Relaxed structures from a DFT study of Sb on Cu's site at the top of the slip by 1/6[11-2] on (111) in Cu (Fm-3m)

They can include metastable forms and reference structures, such as a clean host or a free molecule. Learned potentials proposed many of the starting structures, and made any amorphous part.

A guest at one site (Cu131Sb), relaxed in r2SCAN with the slip held:
132
Lattice="7.5852 -4.3793 0 0 8.7586 0 -0.5942 -0.343 22.775" pbc="T T T"
Cu 6.319 -3.651 0.986
Cu 2.529 -1.459 0.982
Cu 5.059 -1.46 0.986
Cu 1.262 0.729 0.978
Cu 3.793 0.729 0.978
Cu 6.323 0.728 0.986
Cu 0.001 2.919 0.982
Cu 2.528 2.921 0.978
Cu 5.056 2.919 0.982
Cu 1.265 5.111 0.986
Cu 3.792 5.112 0.986
Cu -0.003 7.298 0.986
Cu 5.057 -2.919 3.046
Cu 1.262 -0.73 3.036
Cu 3.795 -0.729 3.037
Cu 6.327 -0.733 3.044
Cu -0.001 1.458 3.036
Cu 2.528 1.459 3.026
Cu 5.057 1.457 3.035
Cu 6.315 3.646 3.044
Cu 1.266 3.651 3.037
Cu 3.79 3.651 3.035
Cu 0 5.839 3.046
Cu 2.529 5.846 3.044
Cu 3.797 -2.182 5.107
Cu 6.325 -2.195 5.107
Cu -0.014 -0.008 5.088
Cu 2.528 -0.001 5.086
Cu 5.071 -0.008 5.09
Cu 1.263 2.19 5.086
Cu 3.793 2.19 5.082
Cu 6.316 2.182 5.102
Cu 0.009 4.379 5.107
Cu 2.528 4.396 5.09
Cu 5.048 4.379 5.102
Cu 1.261 6.575 5.107
Cu 1.225 0.707 7.111
Cu 3.831 0.711 7.11
Cu 2.531 2.963 7.11
Cu 6.304 -3.656 7.162
Cu 2.529 -1.464 7.168
Cu 5.067 -1.463 7.174
Cu 6.335 0.721 7.167
Cu -0.003 2.922 7.168
Cu 5.062 2.922 7.158
Cu 1.267 5.12 7.174
Cu 3.792 5.126 7.167
Cu -0.014 7.287 7.162
Cu 1.204 -0.803 9.249
Cu -0.094 1.444 9.249
Cu 6.317 3.647 9.246
Cu 5.05 -2.906 9.255
Cu 3.828 -0.779 9.272
Cu 6.325 -0.728 9.258
Sb 2.523 1.456 9.288
Cu 5.147 1.471 9.251
Cu 1.239 3.705 9.272
Cu 3.847 3.722 9.251
Cu 0.008 5.827 9.255
Cu 2.532 5.841 9.258
Cu 4.468 -1.815 11.413
Cu 6.983 -1.8 11.4
Cu 0.651 0.376 11.415
Cu 5.735 0.384 11.405
Cu 4.482 2.588 11.419
Cu 6.989 2.576 11.378
Cu 0.662 4.777 11.413
Cu 3.201 4.775 11.405
Cu 5.726 4.765 11.378
Cu 1.932 6.947 11.4
Cu 3.223 0.348 11.506
Cu 1.913 2.617 11.506
Cu 6.988 -3.257 13.46
Cu 3.196 -1.095 13.492
Cu 5.719 -1.067 13.47
Cu 1.928 1.113 13.5
Cu 4.47 1.124 13.491
Cu 6.99 1.127 13.469
Cu 0.65 3.315 13.492
Cu 3.208 3.309 13.491
Cu 5.737 3.312 13.467
Cu 1.935 5.486 13.47
Cu 4.471 5.49 13.469
Cu 0.673 7.681 13.46
Cu 5.728 -2.531 15.526
Cu 1.933 -0.348 15.538
Cu 4.46 -0.343 15.537
Cu 6.984 -0.337 15.532
Cu 0.665 1.848 15.538
Cu 3.198 1.847 15.547
Cu 5.728 1.851 15.534
Cu 1.932 4.034 15.537
Cu 4.467 4.035 15.534
Cu 6.996 4.039 15.523
Cu 0.672 6.226 15.526
Cu 3.201 6.217 15.532
Cu 4.463 -1.804 17.587
Cu 6.989 -1.8 17.589
Cu 0.67 0.387 17.591
Cu 3.198 0.385 17.594
Cu 5.725 0.388 17.59
Cu 1.933 2.577 17.594
Cu 4.464 2.577 17.593
Cu 6.993 2.579 17.585
Cu 0.669 4.767 17.587
Cu 3.198 4.763 17.59
Cu 5.73 4.767 17.585
Cu 1.935 6.953 17.589
Cu 6.99 -3.262 19.645
Cu 3.199 -1.074 19.646
Cu 5.727 -1.073 19.646
Cu 1.934 1.117 19.647
Cu 4.463 1.116 19.647
Cu 6.991 1.118 19.644
Cu 0.669 3.308 19.646
Cu 3.198 3.307 19.647
Cu 5.727 3.307 19.645
Cu 1.934 5.496 19.646
Cu 4.463 5.495 19.644
Cu 0.67 7.685 19.645
Cu 5.727 -2.534 21.703
Cu 1.934 -0.343 21.7
Cu 4.464 -0.344 21.702
Cu 6.992 -0.343 21.702
Cu 0.67 1.847 21.7
Cu 3.199 1.847 21.701
Cu 5.727 1.846 21.702
Cu 1.934 4.038 21.702
Cu 4.462 4.036 21.702
Cu 6.99 4.035 21.701
Cu 0.669 6.226 21.703
Cu 3.199 6.226 21.702

A guest at one site (Cu131Sb), relaxed in r2SCAN with the slip held:
132
Lattice="7.5852 -4.3793 0 0 8.7586 0 -0.5942 -0.343 22.775" pbc="T T T"
Cu 6.32 -3.652 0.969
Cu 2.531 -1.459 0.97
Cu 5.064 -1.464 0.978
Cu 1.264 0.73 0.957
Cu 3.794 0.727 0.969
Cu 6.321 0.73 0.981
Cu 0.002 2.922 0.97
Cu 2.526 2.922 0.969
Cu 5.05 2.915 0.978
Cu 1.264 5.118 0.978
Cu 3.793 5.109 0.981
Cu -0.003 7.299 0.969
Cu 5.061 -2.927 3.04
Cu 1.264 -0.731 3.015
Cu 3.809 -0.739 3.023
Cu 6.33 -0.73 3.041
Cu -0.002 1.46 3.015
Cu 2.529 1.46 3.014
Cu 5.053 1.452 3.039
Cu 3.784 3.65 3.039
Cu 6.305 3.64 3.022
Cu 1.264 3.668 3.023
Cu -0.004 5.846 3.04
Cu 2.533 5.846 3.041
Cu -0.04 -0.023 5.038
Cu 2.568 -0.023 5.038
Cu 1.264 2.236 5.038
Cu 3.805 -2.196 5.106
Cu 6.316 -2.186 5.099
Cu 5.069 -0.007 5.105
Cu 3.797 2.192 5.096
Cu 6.309 2.182 5.104
Cu 0 4.394 5.106
Cu 2.529 4.393 5.105
Cu 5.044 4.372 5.104
Cu 1.265 6.562 5.099
Cu 6.244 -3.649 7.19
Cu 2.567 -1.526 7.196
Cu 5.057 -1.459 7.193
Sb 1.266 0.731 7.206
Cu 3.869 0.729 7.192
Cu 6.321 0.728 7.189
Cu 5.056 2.919 7.184
Cu -0.038 2.986 7.196
Cu 2.566 2.986 7.192
Cu 1.265 5.108 7.193
Cu 3.791 5.11 7.189
Cu -0.038 7.231 7.19
Cu 5.038 -2.911 9.275
Cu 3.798 -0.728 9.293
Cu 6.311 -0.726 9.285
Cu 5.077 1.466 9.273
Cu 6.309 3.642 9.274
Cu 1.269 3.653 9.293
Cu 3.808 3.664 9.273
Cu -0.002 5.819 9.275
Cu 2.527 5.829 9.285
Cu 1.254 -0.778 9.361
Cu -0.047 1.475 9.361
Cu 2.583 1.492 9.359
Cu 4.465 -1.805 11.409
Cu 6.981 -1.784 11.431
Cu 0.675 0.39 11.438
Cu 3.196 0.373 11.431
Cu 5.723 0.395 11.403
Cu 1.921 2.582 11.431
Cu 4.454 2.572 11.393
Cu 6.998 2.58 11.387
Cu 0.669 4.769 11.409
Cu 3.204 4.759 11.403
Cu 5.733 4.77 11.387
Cu 1.946 6.938 11.431
Cu 5.729 3.307 13.45
Cu 6.987 -3.26 13.473
Cu 3.199 -1.077 13.479
Cu 5.721 -1.066 13.471
Cu 1.935 1.117 13.487
Cu 4.462 1.12 13.469
Cu 6.991 1.121 13.461
Cu 0.667 3.309 13.479
Cu 3.201 3.304 13.469
Cu 1.938 5.487 13.471
Cu 4.466 5.494 13.461
Cu 0.67 7.681 13.473
Cu 5.725 -2.53 15.523
Cu 1.934 -0.345 15.53
Cu 4.461 -0.341 15.527
Cu 6.989 -0.34 15.524
Cu 0.668 1.847 15.53
Cu 3.2 1.848 15.529
Cu 5.728 1.85 15.518
Cu 1.935 4.034 15.527
Cu 4.466 4.036 15.518
Cu 6.99 4.036 15.522
Cu 0.671 6.223 15.523
Cu 3.2 6.223 15.524
Cu 4.463 -1.803 17.581
Cu 6.99 -1.801 17.581
Cu 0.669 0.386 17.581
Cu 3.198 0.387 17.583
Cu 5.726 0.389 17.58
Cu 1.934 2.576 17.583
Cu 4.464 2.577 17.58
Cu 6.991 2.576 17.578
Cu 0.67 4.766 17.581
Cu 3.2 4.765 17.58
Cu 5.727 4.766 17.578
Cu 1.935 6.954 17.581
Cu 6.99 -3.262 19.633
Cu 3.2 -1.074 19.636
Cu 5.727 -1.072 19.637
Cu 1.934 1.117 19.635
Cu 4.463 1.116 19.637
Cu 6.99 1.118 19.638
Cu 0.67 3.308 19.636
Cu 3.198 3.307 19.637
Cu 5.725 3.306 19.635
Cu 1.935 5.496 19.637
Cu 4.463 5.495 19.638
Cu 0.67 7.685 19.633
Cu 5.729 -2.534 21.691
Cu 1.936 -0.344 21.686
Cu 4.465 -0.345 21.695
Cu 6.992 -0.34 21.695
Cu 0.67 1.848 21.686
Cu 3.197 1.846 21.691
Cu 5.724 1.846 21.695
Cu 1.934 4.039 21.695
Cu 4.46 4.034 21.695
Cu 6.989 4.035 21.686
Cu 0.67 6.228 21.691
Cu 3.201 6.225 21.695

A guest at one site (Cu131Sb), relaxed in r2SCAN with the slip held:
132
Lattice="7.5852 -4.3793 0 0 8.7586 0 -0.5942 -0.343 22.775" pbc="T T T"
Cu 6.319 -3.649 0.949
Cu 1.265 0.731 0.949
Cu 0 7.297 0.949
Cu 2.545 -1.469 0.956
Cu 5.065 -1.459 0.975
Cu 3.788 0.723 0.974
Cu 6.316 0.737 0.975
Cu 0 2.939 0.956
Cu 2.52 2.92 0.974
Cu 5.041 2.91 0.956
Cu 1.269 5.116 0.975
Cu 3.797 5.101 0.975
Cu 5.051 -2.916 3.032
Cu 1.305 -0.754 2.969
Cu 3.805 -0.737 3.04
Cu 6.321 -0.715 3.04
Cu 0 1.507 2.969
Cu 2.533 1.463 3.032
Cu 5.044 1.452 3.04
Cu 3.78 3.642 3.04
Cu 6.28 3.626 2.97
Cu 1.265 3.664 3.04
Cu 0 5.832 3.032
Cu 2.541 5.831 3.04
Cu 3.793 -2.19 5.127
Cu 6.283 -2.123 5.128
Sb 0 0 5.129
Cu 2.605 0 5.128
Cu 5.056 0 5.127
Cu 6.283 2.123 5.127
Cu 3.792 2.189 5.127
Cu 1.302 2.256 5.128
Cu 0 4.379 5.127
Cu 2.528 4.379 5.127
Cu 4.98 4.379 5.127
Cu 1.303 6.502 5.128
Cu 2.534 -1.463 7.223
Cu 5.044 -1.452 7.214
Cu 3.805 0.737 7.214
Cu 6.321 0.715 7.213
Cu 0 2.926 7.223
Cu 2.541 2.927 7.214
Cu 5.051 2.916 7.22
Cu 1.264 5.094 7.214
Cu 3.779 5.116 7.213
Cu 6.28 -3.625 7.286
Cu 1.306 0.754 7.285
Cu 0 7.251 7.286
Cu 5.039 -2.913 9.3
Cu 1.267 -0.729 9.307
Cu 3.79 -0.723 9.282
Cu 6.316 -0.739 9.28
Cu 0.002 1.461 9.307
Cu 2.549 1.471 9.299
Cu 5.065 1.459 9.277
Cu 1.269 3.643 9.282
Cu 6.318 3.648 9.306
Cu 3.796 3.657 9.277
Cu -0.003 5.821 9.3
Cu 2.518 5.839 9.28
Cu 4.459 -1.797 11.404
Cu 6.987 -1.8 11.407
Cu 0.67 0.387 11.418
Cu 3.196 0.385 11.407
Cu 5.729 0.389 11.396
Cu 1.932 2.576 11.407
Cu 4.464 2.577 11.391
Cu 6.994 2.574 11.409
Cu 0.674 4.76 11.404
Cu 3.201 4.767 11.396
Cu 5.726 4.77 11.409
Cu 1.935 6.951 11.407
Cu 6.99 -3.261 13.466
Cu 3.197 -1.073 13.462
Cu 5.725 -1.071 13.459
Cu 1.936 1.118 13.465
Cu 4.464 1.119 13.456
Cu 6.992 1.114 13.46
Cu 0.669 3.305 13.462
Cu 3.201 3.306 13.456
Cu 5.727 3.306 13.46
Cu 1.935 5.494 13.459
Cu 4.461 5.498 13.46
Cu 0.671 7.684 13.466
Cu 5.726 -2.532 15.516
Cu 1.935 -0.343 15.517
Cu 4.462 -0.342 15.514
Cu 6.99 -0.343 15.516
Cu 0.67 1.847 15.517
Cu 3.199 1.847 15.515
Cu 5.727 1.846 15.515
Cu 1.935 4.035 15.514
Cu 4.462 4.036 15.515
Cu 6.991 4.036 15.516
Cu 0.671 6.225 15.516
Cu 3.198 6.225 15.516
Cu 4.463 -1.803 17.572
Cu 6.991 -1.801 17.571
Cu 0.671 0.387 17.569
Cu 3.198 0.386 17.572
Cu 5.726 0.387 17.572
Cu 1.934 2.577 17.572
Cu 4.461 2.576 17.571
Cu 6.991 2.576 17.568
Cu 0.671 4.766 17.572
Cu 3.198 4.765 17.572
Cu 5.727 4.766 17.568
Cu 1.935 6.955 17.571
Cu 6.991 -3.261 19.621
Cu 3.201 -1.075 19.629
Cu 5.728 -1.07 19.63
Cu 1.933 1.116 19.626
Cu 4.46 1.116 19.63
Cu 6.991 1.119 19.626
Cu 0.669 3.309 19.629
Cu 3.196 3.304 19.63
Cu 5.725 3.305 19.621
Cu 1.937 5.495 19.63
Cu 4.464 5.495 19.626
Cu 0.671 7.685 19.621
Cu 5.729 -2.53 21.679
Cu 1.936 -0.346 21.679
Cu 4.463 -0.343 21.69
Cu 6.991 -0.335 21.687
Cu 0.668 1.849 21.679
Cu 3.191 1.843 21.688
Cu 5.724 1.847 21.679
Cu 1.934 4.036 21.69
Cu 4.461 4.033 21.679
Cu 6.991 4.036 21.667
Cu 0.673 6.227 21.679
Cu 3.206 6.222 21.687

A guest at one site (Cu131Sb), relaxed in r2SCAN with the slip held:
132
Lattice="7.5852 -4.3793 0 0 8.7586 0 -0.5942 -0.343 22.775" pbc="T T T"
Cu 5.057 -1.46 0.997
Cu 7.546 -1.393 0.997
Sb 1.264 0.73 0.997
Cu 3.87 0.73 0.997
Cu 6.321 0.73 0.997
Cu 5.057 2.92 0.997
Cu 7.547 2.853 0.997
Cu 2.567 2.987 0.997
Cu 1.264 5.109 0.997
Cu 3.793 5.109 0.997
Cu 6.244 5.109 0.997
Cu 2.567 7.232 0.997
Cu 5.044 -2.913 3.085
Cu 3.798 -0.733 3.092
Cu 6.308 -0.722 3.084
Cu 5.069 1.467 3.085
Cu 6.316 3.646 3.093
Cu 1.264 3.656 3.092
Cu 3.805 3.657 3.085
Cu -0.001 5.825 3.085
Cu 2.529 5.824 3.084
Cu 1.265 -0.777 3.155
Cu -0.041 1.484 3.155
Cu 2.57 1.484 3.155
Cu 3.784 -2.19 5.15
Cu 5.053 0.008 5.15
Cu -0.004 4.372 5.15
Cu 2.533 4.372 5.15
Cu 6.305 -2.18 5.168
Cu -0.001 -0.001 5.176
Cu 2.53 -0.001 5.175
Cu 1.265 2.191 5.175
Cu 3.809 2.199 5.168
Cu 6.329 2.189 5.15
Cu 5.061 4.387 5.15
Cu 1.264 6.55 5.168
Cu 6.32 -3.647 7.22
Cu 2.526 -1.462 7.219
Cu 5.05 -1.456 7.211
Cu 1.265 0.73 7.231
Cu 3.794 0.733 7.22
Cu 6.321 0.73 7.209
Cu -0.003 2.919 7.219
Cu 2.531 2.919 7.22
Cu 5.064 2.924 7.21
Cu 1.264 5.101 7.211
Cu 3.792 5.109 7.209
Cu 0.002 7.296 7.22
Cu 5.054 -2.918 9.27
Cu 1.264 -0.732 9.278
Cu 3.791 -0.729 9.274
Cu 6.318 -0.73 9.27
Cu -0.002 1.46 9.278
Cu 2.531 1.461 9.278
Cu 5.059 1.462 9.269
Cu 1.264 3.648 9.274
Cu 6.322 3.65 9.273
Cu 3.796 3.65 9.269
Cu 0 5.836 9.27
Cu 2.527 5.837 9.27
Cu 4.463 -1.804 11.385
Cu 6.991 -1.8 11.385
Cu 0.671 0.387 11.387
Cu 3.199 0.386 11.386
Cu 5.726 0.387 11.383
Cu 1.934 2.577 11.386
Cu 4.462 2.576 11.384
Cu 6.991 2.576 11.384
Cu 0.67 4.767 11.385
Cu 3.198 4.765 11.383
Cu 5.726 4.767 11.384
Cu 1.936 6.954 11.385
Cu 6.991 -3.262 13.439
Cu 3.2 -1.074 13.442
Cu 5.727 -1.073 13.442
Cu 1.935 1.117 13.44
Cu 4.463 1.116 13.442
Cu 6.99 1.117 13.443
Cu 0.67 3.308 13.442
Cu 3.198 3.307 13.442
Cu 5.725 3.306 13.441
Cu 1.935 5.496 13.442
Cu 4.463 5.495 13.443
Cu 0.67 7.685 13.439
Cu 5.728 -2.534 15.495
Cu 1.936 -0.344 15.491
Cu 4.465 -0.345 15.499
Cu 6.992 -0.341 15.499
Cu 0.67 1.848 15.491
Cu 3.197 1.846 15.496
Cu 5.724 1.846 15.499
Cu 1.934 4.039 15.499
Cu 4.461 4.034 15.499
Cu 6.989 4.035 15.491
Cu 0.67 6.228 15.495
Cu 3.201 6.225 15.499
Cu 6.993 -1.801 17.549
Cu 0.67 0.387 17.537
Cu 3.2 0.384 17.548
Cu 1.933 2.579 17.548
Cu 6.988 2.577 17.548
Cu 5.725 4.763 17.548
Cu 1.937 6.956 17.549
Cu 4.47 -1.807 17.557
Cu 5.727 0.387 17.559
Cu 4.456 2.573 17.557
Cu 0.67 4.774 17.557
Cu 3.198 4.766 17.559
Cu 6.989 -3.262 19.594
Cu 3.215 -1.082 19.601
Cu 5.735 -1.073 19.619
Cu 1.935 1.117 19.593
Cu 4.459 1.109 19.619
Cu 6.986 1.124 19.619
Cu 0.67 3.325 19.601
Cu 3.19 3.306 19.619
Cu 5.711 3.297 19.601
Cu 1.939 5.503 19.619
Cu 4.467 5.488 19.619
Cu 0.67 7.684 19.594
Cu 1.975 -0.367 21.614
Cu 0.67 1.894 21.614
Cu 6.95 4.012 21.614
Cu 5.721 -2.529 21.676
Cu 4.476 -0.35 21.684
Cu 6.991 -0.328 21.684
Cu 3.204 1.85 21.676
Cu 5.714 1.839 21.684
Cu 4.45 4.029 21.684
Cu 1.935 4.051 21.684
Cu 0.67 6.219 21.676
Cu 3.211 6.218 21.684

A guest at one site (Cu131Sb), relaxed in r2SCAN with the slip held:
132
Lattice="7.5852 -4.3793 0 0 8.7586 0 -0.5942 -0.343 22.775" pbc="T T T"
Cu 6.333 -3.642 1.019
Cu 2.528 -1.474 1.019
Cu 5.057 -1.475 1.019
Cu 1.259 0.727 1.027
Cu 6.327 0.726 1.027
Cu -0.013 2.926 1.019
Cu 1.251 5.117 1.019
Cu 3.792 5.116 1.027
Cu 0.013 7.306 1.019
Cu 3.793 0.682 1.09
Cu 2.487 2.944 1.09
Cu 5.098 2.943 1.089
Cu 5.061 -2.927 3.085
Cu 1.272 -0.73 3.085
Cu 3.792 -0.749 3.103
Cu 6.313 -0.73 3.084
Cu 0.004 1.467 3.085
Cu 2.527 1.459 3.11
Cu 5.059 1.459 3.11
Cu 1.248 3.659 3.103
Cu 3.793 3.651 3.11
Cu 6.337 3.659 3.103
Cu -0.004 5.847 3.085
Cu 2.524 5.832 3.084
Cu 3.793 -2.198 5.147
Cu 6.321 -2.19 5.144
Cu 0.007 0.004 5.146
Cu -0.007 4.383 5.147
Cu 1.264 6.569 5.144
Cu 2.53 -0.003 5.155
Cu 5.055 -0.002 5.154
Cu 1.263 2.192 5.155
Cu 3.793 2.19 5.166
Cu 6.322 2.193 5.155
Cu 2.526 4.379 5.154
Cu 5.06 4.379 5.155
Cu 6.324 -3.649 7.204
Cu 2.529 -1.463 7.204
Cu 5.056 -1.462 7.203
Cu 1.265 0.731 7.207
Cu 3.793 0.728 7.211
Cu 6.319 0.731 7.207
Cu -0.002 2.921 7.204
Cu 2.527 2.92 7.211
Cu 5.059 2.921 7.212
Cu 1.262 5.11 7.203
Cu 3.793 5.107 7.207
Cu 0.002 7.301 7.204
Cu 5.057 -2.92 9.262
Cu 1.265 -0.73 9.262
Cu 3.793 -0.732 9.263
Cu 6.32 -0.731 9.262
Cu 0 1.461 9.262
Cu 2.528 1.459 9.264
Cu 5.057 1.459 9.265
Cu 3.792 3.65 9.265
Cu 1.263 3.65 9.263
Cu 6.323 3.65 9.263
Cu 0 5.84 9.262
Cu 2.528 5.839 9.262
Cu 4.463 -1.803 11.376
Cu 6.991 -1.803 11.376
Cu 0.668 0.386 11.375
Cu 3.199 0.386 11.373
Cu 5.728 0.386 11.375
Cu 1.934 2.577 11.373
Cu 4.463 2.577 11.374
Cu 6.991 2.576 11.376
Cu 0.671 4.767 11.376
Cu 3.198 4.768 11.375
Cu 5.726 4.766 11.376
Cu 1.934 6.956 11.376
Cu 6.989 -3.265 13.434
Cu 3.198 -1.071 13.431
Cu 5.729 -1.073 13.435
Cu 1.932 1.116 13.426
Cu 4.464 1.116 13.427
Cu 6.993 1.115 13.434
Cu 0.672 3.305 13.431
Cu 3.198 3.308 13.427
Cu 5.726 3.306 13.431
Cu 1.935 5.498 13.435
Cu 4.462 5.499 13.434
Cu 0.667 7.685 13.434
Cu 5.727 -2.533 15.494
Cu 1.931 -0.343 15.483
Cu 4.465 -0.342 15.484
Cu 6.998 -0.347 15.492
Cu 0.669 1.844 15.483
Cu 3.198 1.846 15.472
Cu 5.728 1.844 15.483
Cu 1.936 4.038 15.484
Cu 4.461 4.039 15.483
Cu 6.984 4.032 15.492
Cu 0.67 6.226 15.494
Cu 3.198 6.234 15.492
Cu 0.654 0.378 17.535
Cu 3.198 0.385 17.529
Cu 5.743 0.378 17.535
Cu 1.932 2.577 17.529
Cu 4.464 2.577 17.528
Cu 3.199 4.785 17.535
Cu 4.467 -1.796 17.554
Cu 6.995 -1.81 17.553
Cu 6.987 2.569 17.553
Cu 0.678 4.766 17.554
Cu 5.719 4.766 17.553
Cu 1.93 6.963 17.553
Cu 1.893 1.093 19.549
Cu 4.504 1.092 19.549
Cu 3.198 3.354 19.549
Cu 6.978 -3.27 19.619
Cu 3.199 -1.08 19.611
Cu 5.74 -1.081 19.619
Cu 7.004 1.11 19.619
Cu 0.664 3.31 19.611
Cu 5.732 3.31 19.611
Cu 1.934 5.511 19.619
Cu 4.463 5.51 19.619
Cu 0.658 7.678 19.619
Cu 5.727 -2.533 21.707
Cu 1.896 -0.41 21.706
Cu 4.502 -0.41 21.707
Cu 6.991 -0.343 21.707
Cu 0.593 1.847 21.706
Sb 3.198 1.847 21.707
Cu 5.804 1.846 21.707
Cu 6.991 4.036 21.707
Cu 1.895 4.104 21.707
Cu 4.501 4.103 21.707
Cu 0.67 6.226 21.707
Cu 3.198 6.226 21.707
